Relaxed crystal structures

Cs2PbBrF5 (Cm), relaxed in r2SCAN+rVV10:
{"group": "Cm", "cell": {"a": 12.355, "b": 6.661, "c": 5.238, "beta": 83.45}, "sites": [["Cs", "2a", 0.35, 0, 0.7], ["Cs", "2a", 0.6765, 0, 0.4241], ["Pb", "2a", -0.0324, 0, 0.0099], ["Br", "2a", 0.1464, 0, 0.2314], ["F", "2a", 0.827, 0, 0.8249], ["F", "4b", 0.889, 0.2245, 0.2425], ["F", "4b", 0.0326, 0.2305, 0.7688]]}

Cs3Pb2F9 (R3m), relaxed in r2SCAN+rVV10:
{"group": "R3m", "cell": {"a": 6.571, "c": 22.824}, "sites": [["Cs", "3a", 0, 0, 0], ["Cs", "3a", 0, 0, 0.2], ["Cs", "3a", 0, 0, 0.417], ["Pb", "3a", 0, 0, 0.6051], ["Pb", "3a", 0, 0, 0.812], ["F", "9b", 0.1455, 0.8545, 0.5485], ["F", "9b", 0.167, 0.833, 0.7624], ["F", "9b", 0.174, 0.826, 0.3152]]}

Cs5Pb3F15 (R3m), relaxed in r2SCAN+rVV10:
{"group": "R3m", "cell": {"a": 6.473, "c": 37.822}, "sites": [["Cs", "3a", "2/3", "1/3", 0.9568], ["Cs", "3a", "1/3", "2/3", 0.0385], ["Cs", "3a", "2/3", "1/3", 0.0918], ["Cs", "3a", "1/3", "2/3", 0.1666], ["Cs", "3a", "2/3", "1/3", 0.2171], ["Pb", "3a", 0, 0, 0.002], ["Pb", "3a", 0, 0, 0.1276], ["Pb", "3a", 0, 0, 0.2564], ["F", "9b", 0.1491, 0.8509, 0.9686], ["F", "9b", 0.8395, 0.1605, 0.0291], ["F", "9b", 0.1547, 0.8453, 0.0971], ["F", "9b", 0.8425, 0.1575, 0.1564], ["F", "9b", 0.1691, 0.8309, 0.2269]]}

Cs2PbBrF6 (C2/m), relaxed in r2SCAN+rVV10:
{"group": "C2/m", "cell": {"a": 10.916, "b": 6.404, "c": 13.467, "beta": 102.24}, "sites": [["Cs", "4i", 0.7601, 0, 0.2013], ["Cs", "4i", 0.1448, 0, 0.4195], ["Pb", "4i", 0.4543, 0, 0.3165], ["Br", "4i", 0.095, 0, 0.0579], ["F", "4i", 0.2752, 0, 0.2228], ["F", "8j", 0.5096, 0.2329, 0.2295], ["F", "4i", 0.6364, 0, 0.4023], ["F", "8j", 0.3916, 0.2368, 0.3989]]}

Cs2PbCl2F4 (I4/mmm), relaxed in r2SCAN+rVV10:
{"group": "I4/mmm", "cell": {"a": 7.084, "c": 8.363}, "sites": [["Cs", "4d", 0, 0.5, 0.25], ["Pb", "2a", 0, 0, 0], ["Cl", "4e", 0, 0, 0.2956], ["F", "8h", 0.2096, 0.2096, 0]]}

Cs2PbBrF5 (I4mm), relaxed in r2SCAN+rVV10:
{"group": "I4mm", "cell": {"a": 7.085, "c": 8.13}, "sites": [["Cs", "4b", 0, 0.5, 0.24], ["Pb", "2a", 0, 0, 0.0047], ["Br", "2a", 0, 0, 0.3249], ["F", "2a", 0, 0, 0.7521], ["F", "8c", 0.2095, 0.2095, 0.9963]]}

Cs5Pb3F15 (R3m), relaxed in r2SCAN:
{"group": "R3m", "cell": {"a": 6.541, "c": 38.64}, "sites": [["Cs", "3a", "2/3", "1/3", 0.9568], ["Cs", "3a", "1/3", "2/3", 0.04], ["Cs", "3a", "2/3", "1/3", 0.0917], ["Cs", "3a", "1/3", "2/3", 0.1686], ["Cs", "3a", "2/3", "1/3", 0.2161], ["Pb", "3a", 0, 0, 0.0018], ["Pb", "3a", 0, 0, 0.1277], ["Pb", "3a", 0, 0, 0.2573], ["F", "9b", 0.1481, 0.8519, 0.9693], ["F", "9b", 0.8423, 0.1577, 0.0289], ["F", "9b", 0.1536, 0.8464, 0.0979], ["F", "9b", 0.8442, 0.1558, 0.1561], ["F", "9b", 0.1672, 0.8328, 0.2282]]}

Cs5Pb3F15 (P63mc), relaxed in r2SCAN+rVV10:
{"group": "P6_3mc", "cell": {"a": 6.471, "c": 25.696}, "sites": [["Cs", "2b", "1/3", "2/3", 0.9353], ["Cs", "2a", 0, 0, 0.064], ["Cs", "2b", "1/3", "2/3", 0.1422], ["Cs", "2a", 0, 0, 0.249], ["Cs", "2b", "1/3", "2/3", 0.3289], ["Pb", "2b", "2/3", "1/3", 0.011], ["Pb", "2b", "2/3", "1/3", 0.1964], ["Pb", "2a", 0, 0, 0.3975], ["F", "6c", 0.8149, 0.1851, 0.9614], ["F", "6c", 0.5063, 0.4937, 0.0509], ["F", "6c", 0.8215, 0.1785, 0.1513], ["F", "6c", 0.5083, 0.4917, 0.2381], ["F", "6c", 0.8427, 0.1573, 0.347]]}

Cs5Pb3F15 (P63mc), relaxed in r2SCAN+rVV10:
{"group": "P6_3mc", "cell": {"a": 6.387, "c": 26.572}, "sites": [["Cs", "2b", "2/3", "1/3", 0.9351], ["Cs", "2b", "1/3", "2/3", 0.0589], ["Cs", "2b", "2/3", "1/3", 0.1371], ["Cs", "2b", "1/3", "2/3", 0.2463], ["Cs", "2b", "2/3", "1/3", 0.3165], ["Pb", "2a", 0, 0, 0.0093], ["Pb", "2a", 0, 0, 0.1892], ["Pb", "2a", 0, 0, 0.3745], ["F", "6c", 0.1534, 0.8466, 0.9628], ["F", "6c", 0.8393, 0.1607, 0.0486], ["F", "6c", 0.1571, 0.8429, 0.1464], ["F", "6c", 0.8423, 0.1577, 0.2317], ["F", "6c", 0.1723, 0.8277, 0.3348]]}
